Relaxed structures from a DFT study of Mo(N(CH3)2)3 adsorbed on Mo(321)

They can include metastable forms and reference structures, such as a clean host or a free molecule. Learned potentials proposed many of the starting structures, and made any amorphous part.

A slab (C6H18Mo100N3), relaxed in rev-vdW-DF2 with the first 45 atoms held:
127
Lattice="13.6343 0 0 -5.9991 12.2436 0 0 0 25" pbc="T T F"
Mo 0 0 6
Mo 2.363 1.36 6
Mo 4.727 2.721 6
Mo 7.09 4.081 6
Mo 9.453 5.442 6
Mo -1.818 6.802 6
Mo 0.545 8.162 6
Mo 2.909 9.523 6
Mo 5.272 10.883 6
Mo 9.271 0.291 6.841
Mo 11.635 1.652 6.841
Mo 0.364 3.012 6.841
Mo 2.727 4.373 6.841
Mo 5.09 5.733 6.841
Mo 7.453 7.093 6.841
Mo -3.818 8.454 6.841
Mo -1.454 9.814 6.841
Mo 0.909 11.175 6.841
Mo 4.908 0.583 7.683
Mo 7.272 1.943 7.683
Mo 9.635 3.304 7.683
Mo -1.636 4.664 7.683
Mo 0.727 6.025 7.683
Mo 3.09 7.385 7.683
Mo 5.454 8.745 7.683
Mo 7.817 10.106 7.683
Mo -3.454 11.466 7.683
Mo 0.545 0.875 8.525
Mo 2.909 2.235 8.525
Mo 5.272 3.595 8.525
Mo 7.635 4.956 8.525
Mo 9.998 6.316 8.525
Mo -1.272 7.677 8.525
Mo 1.091 9.037 8.525
Mo 3.454 10.397 8.525
Mo 5.817 11.758 8.525
Mo 9.817 1.166 9.366
Mo 12.18 2.526 9.366
Mo 0.909 3.887 9.366
Mo 3.272 5.247 9.366
Mo 5.636 6.608 9.366
Mo 7.999 7.968 9.366
Mo -3.272 9.328 9.366
Mo -0.909 10.689 9.366
Mo 1.454 12.049 9.366
Mo 3.094 0.113 10.219
Mo 5.458 1.479 10.21
Mo 7.821 2.83 10.194
Mo 10.187 4.192 10.22
Mo -1.087 5.553 10.218
Mo 1.281 6.916 10.211
Mo 3.652 8.275 10.214
Mo 6.007 9.639 10.217
Mo -5.265 10.995 10.22
Mo 12.392 0.42 11.069
Mo 1.119 1.79 11.059
Mo 3.478 3.143 11.061
Mo 5.859 4.504 11.065
Mo 8.218 5.861 11.056
Mo -3.084 7.216 11.101
Mo -0.7 8.58 11.069
Mo 1.667 9.942 11.069
Mo 4.03 11.298 11.074
Mo 8 0.705 11.87
Mo 10.353 2.033 11.859
Mo -0.899 3.421 11.914
Mo 1.479 4.794 11.9
Mo 3.846 6.156 11.895
Mo 6.239 7.495 11.93
Mo 8.564 8.88 11.92
Mo -2.7 10.232 11.912
Mo -0.348 11.585 11.899
Mo 6 2.338 12.72
Mo 3.627 0.982 12.762
Mo 8.375 3.689 12.777
Mo 10.75 5.055 12.793
Mo -0.524 6.426 12.783
Mo 1.842 7.797 12.768
Mo 4.198 9.155 12.764
Mo 6.542 10.502 12.773
Mo -4.749 11.884 12.78
Mo 12.911 1.251 13.477
Mo 1.603 2.622 13.496
Mo 3.975 3.966 13.461
Mo 6.353 5.33 13.505
Mo -2.533 8.074 13.485
Mo -0.191 9.405 13.486
Mo 2.171 10.795 13.477
Mo 4.511 12.173 13.469
Mo 8.725 6.636 13.697
Mo 6.146 0.151 14.208
Mo 2.037 5.617 14.242
Mo 4.358 6.96 14.226
Mo 6.698 8.351 14.245
Mo -4.563 9.731 14.211
Mo -2.187 11.069 14.228
Mo 8.396 1.565 14.323
Mo 10.943 2.961 14.321
Mo -0.253 4.336 14.276
Mo 9.065 4.287 15.261
H 6.067 3.89 15.683
H -2.447 7.109 15.663
H -1.556 5.385 15.802
N 9.198 6.352 15.837
N 7.784 2.694 16.06
C 6.45 3.183 16.437
N 11.049 3.597 16.363
C -3.319 7.139 16.352
H 5.725 2.345 16.489
H -0.494 4.032 16.47
C -1.502 4.551 16.538
H 7.237 5.866 16.531
H -3.621 8.199 16.485
H 8.954 0.997 16.621
C 8.096 6.493 16.81
H 7.732 7.546 16.827
C 8.204 1.695 17.058
H 10.691 1.656 17.169
H -2.972 6.766 17.337
H 7.34 1.086 17.371
H 12.319 2.28 17.437
C 11.25 2.564 17.395
H 6.479 3.683 17.424
H -1.475 5.021 17.542
H 8.435 6.234 17.833
H 8.662 2.152 17.952
H 10.959 2.936 18.397

A slab (C6H18Mo100N3), relaxed in rev-vdW-DF2 with the first 45 atoms held:
127
Lattice="13.6343 0 0 -5.9991 12.2436 0 0 0 25" pbc="T T F"
Mo 0 0 6
Mo 2.363 1.36 6
Mo 4.727 2.721 6
Mo 7.09 4.081 6
Mo 9.453 5.442 6
Mo -1.818 6.802 6
Mo 0.545 8.162 6
Mo 2.909 9.523 6
Mo 5.272 10.883 6
Mo 9.271 0.291 6.841
Mo 11.635 1.652 6.841
Mo 0.364 3.012 6.841
Mo 2.727 4.373 6.841
Mo 5.09 5.733 6.841
Mo 7.453 7.093 6.841
Mo -3.818 8.454 6.841
Mo -1.454 9.814 6.841
Mo 0.909 11.175 6.841
Mo 4.908 0.583 7.683
Mo 7.272 1.943 7.683
Mo 9.635 3.304 7.683
Mo -1.636 4.664 7.683
Mo 0.727 6.025 7.683
Mo 3.09 7.385 7.683
Mo 5.454 8.745 7.683
Mo 7.817 10.106 7.683
Mo -3.454 11.466 7.683
Mo 0.545 0.875 8.525
Mo 2.909 2.235 8.525
Mo 5.272 3.595 8.525
Mo 7.635 4.956 8.525
Mo 9.998 6.316 8.525
Mo -1.272 7.677 8.525
Mo 1.091 9.037 8.525
Mo 3.454 10.397 8.525
Mo 5.817 11.758 8.525
Mo 9.817 1.166 9.366
Mo 12.18 2.526 9.366
Mo 0.909 3.887 9.366
Mo 3.272 5.247 9.366
Mo 5.636 6.608 9.366
Mo 7.999 7.968 9.366
Mo -3.272 9.328 9.366
Mo -0.909 10.689 9.366
Mo 1.454 12.049 9.366
Mo 3.098 0.116 10.218
Mo 5.463 1.47 10.197
Mo 7.824 2.831 10.216
Mo 10.187 4.192 10.214
Mo -1.076 5.55 10.212
Mo 1.286 6.916 10.214
Mo 3.641 8.278 10.215
Mo 6.006 9.639 10.22
Mo -5.265 11.004 10.219
Mo 12.392 0.425 11.074
Mo 1.129 1.785 11.073
Mo 3.508 3.142 11.064
Mo 5.832 4.503 11.088
Mo 8.207 5.863 11.066
Mo -3.062 7.214 11.063
Mo -0.697 8.574 11.061
Mo 1.668 9.943 11.079
Mo 4.032 11.31 11.069
Mo 8 0.683 11.901
Mo 10.378 2.063 11.918
Mo -0.891 3.433 11.9
Mo 1.517 4.783 11.92
Mo 3.848 6.155 11.92
Mo 6.2 7.53 11.899
Mo 8.563 8.869 11.906
Mo -2.721 10.209 11.876
Mo -0.359 11.565 11.859
Mo 3.661 0.957 12.739
Mo 6.008 2.308 12.75
Mo 8.372 3.698 12.78
Mo 10.735 5.066 12.769
Mo -0.529 6.424 12.755
Mo 1.823 7.792 12.766
Mo 4.183 9.153 12.776
Mo 6.543 10.525 12.776
Mo -4.724 11.868 12.767
Mo 1.626 2.614 13.449
Mo 12.889 1.252 13.485
Mo 6.335 5.333 13.509
Mo 8.697 6.684 13.476
Mo -2.566 8.034 13.465
Mo -0.222 9.42 13.476
Mo 2.183 10.795 13.485
Mo 4.52 12.154 13.493
Mo 4.074 3.959 13.704
Mo 10.948 2.913 14.241
Mo -0.384 4.267 14.225
Mo 1.976 5.641 14.223
Mo 4.353 6.995 14.228
Mo 6.729 8.332 14.218
Mo -4.56 9.677 14.222
Mo -2.217 11.004 14.245
Mo 6.13 0.132 14.346
Mo 8.568 1.669 14.329
Mo 5.926 2.402 15.352
H 3.274 0.393 15.74
H 2.373 2.097 15.739
N 4.052 3.408 15.847
H 7.699 4.748 15.81
N 7.896 2.656 16.174
N 5.325 0.41 16.328
C 2.818 2.859 16.409
H 2.067 3.664 16.541
C 8.165 4.06 16.532
H 9.254 4.268 16.505
H 5.455 4.893 16.472
C -2.051 12.228 16.528
H -2.122 11.1 16.552
C 4.526 4.415 16.819
H 8.709 0.798 16.851
H 3.773 5.223 16.936
H 1.173 11.988 17.146
C 8.537 1.824 17.215
H 2.987 2.391 17.398
C 0.111 12.003 17.393
H 3.516 0.295 17.499
H 9.522 2.25 17.471
H -0.209 10.95 17.509
H 7.789 4.28 17.551
H 4.689 3.956 17.816
H 7.931 1.774 18.137
H 5.97 0.27 18.366

A slab (C6H18Mo100N3), relaxed in rev-vdW-DF2 with the first 45 atoms held:
127
Lattice="13.6343 0 0 -5.9991 12.2436 0 0 0 25" pbc="T T F"
Mo 0 0 6
Mo 2.363 1.36 6
Mo 4.727 2.721 6
Mo 7.09 4.081 6
Mo 9.453 5.442 6
Mo -1.818 6.802 6
Mo 0.545 8.162 6
Mo 2.909 9.523 6
Mo 5.272 10.883 6
Mo 9.271 0.291 6.841
Mo 11.635 1.652 6.841
Mo 0.364 3.012 6.841
Mo 2.727 4.373 6.841
Mo 5.09 5.733 6.841
Mo 7.453 7.093 6.841
Mo -3.818 8.454 6.841
Mo -1.454 9.814 6.841
Mo 0.909 11.175 6.841
Mo 4.908 0.583 7.683
Mo 7.272 1.943 7.683
Mo 9.635 3.304 7.683
Mo -1.636 4.664 7.683
Mo 0.727 6.025 7.683
Mo 3.09 7.385 7.683
Mo 5.454 8.745 7.683
Mo 7.817 10.106 7.683
Mo -3.454 11.466 7.683
Mo 0.545 0.875 8.525
Mo 2.909 2.235 8.525
Mo 5.272 3.595 8.525
Mo 7.635 4.956 8.525
Mo 9.998 6.316 8.525
Mo -1.272 7.677 8.525
Mo 1.091 9.037 8.525
Mo 3.454 10.397 8.525
Mo 5.817 11.758 8.525
Mo 9.817 1.166 9.366
Mo 12.18 2.526 9.366
Mo 0.909 3.887 9.366
Mo 3.272 5.247 9.366
Mo 5.636 6.608 9.366
Mo 7.999 7.968 9.366
Mo -3.272 9.328 9.366
Mo -0.909 10.689 9.366
Mo 1.454 12.049 9.366
Mo 3.097 0.113 10.216
Mo 5.464 1.477 10.216
Mo 7.827 2.824 10.193
Mo 10.191 4.195 10.217
Mo -1.084 5.554 10.213
Mo 1.292 6.912 10.216
Mo 3.655 8.27 10.216
Mo 6.008 9.63 10.211
Mo -5.265 10.991 10.217
Mo 12.388 0.421 11.07
Mo 1.115 1.784 11.063
Mo 3.482 3.143 11.064
Mo 5.857 4.503 11.065
Mo 8.194 5.864 11.064
Mo -3.081 7.227 11.091
Mo -0.7 8.575 11.066
Mo 1.672 9.934 11.059
Mo 4.031 11.3 11.07
Mo 8.018 0.697 11.873
Mo 10.386 2.071 11.892
Mo -0.901 3.422 11.921
Mo 1.484 4.791 11.902
Mo 3.879 6.138 11.925
Mo 6.246 7.508 11.938
Mo 8.574 8.894 11.918
Mo -2.693 10.231 11.918
Mo -0.334 11.579 11.9
Mo 5.99 2.333 12.714
Mo 8.36 3.712 12.723
Mo 3.639 0.973 12.762
Mo 10.731 5.075 12.797
Mo -0.531 6.423 12.758
Mo 1.84 7.782 12.765
Mo 4.192 9.149 12.763
Mo 6.536 10.514 12.772
Mo -4.737 11.89 12.775
Mo 12.849 1.257 13.497
Mo 1.608 2.61 13.477
Mo 3.959 3.947 13.472
Mo -2.476 8.096 13.508
Mo -0.17 9.411 13.479
Mo 2.163 10.748 13.481
Mo 4.511 12.155 13.491
Mo 6.359 5.241 13.697
Mo 8.741 6.722 13.662
Mo 6.189 0.142 14.197
Mo 8.529 1.519 14.196
Mo -0.344 4.241 14.234
Mo 1.996 5.591 14.229
Mo 4.344 6.975 14.232
Mo 6.688 8.409 14.233
Mo -4.566 9.791 14.207
Mo -2.196 11.077 14.238
Mo 10.901 2.997 14.384
Mo 8.769 4.539 15.065
H -2.132 6.197 15.401
H 6.652 2.407 15.633
H -2.582 7.956 15.685
N 6.649 4.535 15.811
N 9.434 6.547 15.764
C -2.794 6.868 15.968
H 5.124 3.094 16.22
C 6.228 3.207 16.273
N 10.103 3.289 16.393
H 6.071 6.495 16.44
H 8.701 1.645 16.456
H 7.633 7.363 16.561
C 6.046 5.455 16.795
C 8.706 7.323 16.775
H 9.078 8.37 16.798
H -1.953 4.637 16.857
H 4.981 5.192 16.943
H -2.5 6.848 17.037
C 9.454 2.172 17.087
H 6.547 3.035 17.321
C 11.056 3.882 17.347
H 10.189 1.41 17.407
H 11.726 3.107 17.764
H 6.554 5.397 17.779
H 8.844 6.899 17.791
H 8.898 2.522 17.979
H 10.524 4.364 18.192

A slab (C6H18Mo100N3), relaxed in rev-vdW-DF2 with the first 45 atoms held:
127
Lattice="13.6343 0 0 -5.9991 12.2436 0 0 0 25" pbc="T T F"
Mo 0 0 6
Mo 2.363 1.36 6
Mo 4.727 2.721 6
Mo 7.09 4.081 6
Mo 9.453 5.442 6
Mo -1.818 6.802 6
Mo 0.545 8.162 6
Mo 2.909 9.523 6
Mo 5.272 10.883 6
Mo 9.271 0.291 6.841
Mo 11.635 1.652 6.841
Mo 0.364 3.012 6.841
Mo 2.727 4.373 6.841
Mo 5.09 5.733 6.841
Mo 7.453 7.093 6.841
Mo -3.818 8.454 6.841
Mo -1.454 9.814 6.841
Mo 0.909 11.175 6.841
Mo 4.908 0.583 7.683
Mo 7.272 1.943 7.683
Mo 9.635 3.304 7.683
Mo -1.636 4.664 7.683
Mo 0.727 6.025 7.683
Mo 3.09 7.385 7.683
Mo 5.454 8.745 7.683
Mo 7.817 10.106 7.683
Mo -3.454 11.466 7.683
Mo 0.545 0.875 8.525
Mo 2.909 2.235 8.525
Mo 5.272 3.595 8.525
Mo 7.635 4.956 8.525
Mo 9.998 6.316 8.525
Mo -1.272 7.677 8.525
Mo 1.091 9.037 8.525
Mo 3.454 10.397 8.525
Mo 5.817 11.758 8.525
Mo 9.817 1.166 9.366
Mo 12.18 2.526 9.366
Mo 0.909 3.887 9.366
Mo 3.272 5.247 9.366
Mo 5.636 6.608 9.366
Mo 7.999 7.968 9.366
Mo -3.272 9.328 9.366
Mo -0.909 10.689 9.366
Mo 1.454 12.049 9.366
Mo 3.106 0.111 10.211
Mo 5.463 1.473 10.215
Mo 7.83 2.827 10.215
Mo 10.195 4.197 10.22
Mo -1.08 5.56 10.219
Mo 1.286 6.913 10.194
Mo 3.643 8.281 10.211
Mo 6.004 9.637 10.213
Mo -5.259 10.993 10.213
Mo 12.388 0.414 11.063
Mo 1.122 1.775 11.063
Mo 3.489 3.143 11.072
Mo 5.85 4.5 11.068
Mo 8.214 5.863 11.063
Mo -3.059 7.223 11.068
Mo -0.691 8.581 11.064
Mo 1.639 9.952 11.078
Mo 4.006 11.301 11.092
Mo 8.025 0.719 11.917
Mo 10.396 2.067 11.914
Mo -0.878 3.414 11.899
Mo 1.486 4.788 11.86
Mo 3.827 6.14 11.906
Mo 6.205 7.51 11.899
Mo 8.562 8.877 11.901
Mo -2.68 10.233 11.923
Mo -0.314 11.596 11.932
Mo -0.506 6.398 12.728
Mo 1.809 7.803 12.734
Mo -4.719 11.88 12.749
Mo 3.64 0.992 12.772
Mo 6.006 2.357 12.777
Mo 8.371 3.711 12.777
Mo 10.742 5.056 12.76
Mo 4.178 9.149 12.772
Mo 6.542 10.508 12.772
Mo 12.894 1.227 13.486
Mo 1.626 2.634 13.484
Mo 3.941 3.99 13.508
Mo 6.362 5.321 13.475
Mo 8.689 6.676 13.479
Mo -2.618 8.044 13.474
Mo 4.555 12.153 13.483
Mo -0.21 9.387 13.684
Mo 2.196 10.741 13.69
Mo 6.176 0.24 14.214
Mo 8.551 1.563 14.224
Mo 10.918 2.896 14.227
Mo -0.324 4.225 14.188
Mo 4.403 6.99 14.222
Mo 6.741 8.312 14.232
Mo -4.594 9.698 14.226
Mo -2.253 11.107 14.232
Mo 2.085 5.707 14.375
Mo 1.609 8.366 15.217
H -1.131 6.741 15.354
H -2.493 7.926 15.664
H 4.551 9.217 15.734
N -0.51 8.735 15.791
N 2.64 10.16 15.814
C -1.433 7.615 15.95
C 4.01 9.972 16.327
H 4.584 10.919 16.252
N 1.756 6.413 16.386
H 1.087 11.517 16.374
H -0.14 5.476 16.644
H 3.78 7.063 16.652
H -2.048 9.908 16.664
H -0.435 10.666 16.704
C -0.955 9.713 16.794
C 2.018 11.088 16.776
H -1.555 7.305 17.006
H 2.701 11.936 16.97
C 0.749 5.752 17.228
C 2.963 6.566 17.217
H 3.988 9.656 17.389
H 3.348 5.587 17.557
H 1.163 4.823 17.66
H 1.794 10.591 17.741
H -0.824 9.325 17.825
H 0.426 6.406 18.064
H 2.755 7.186 18.112
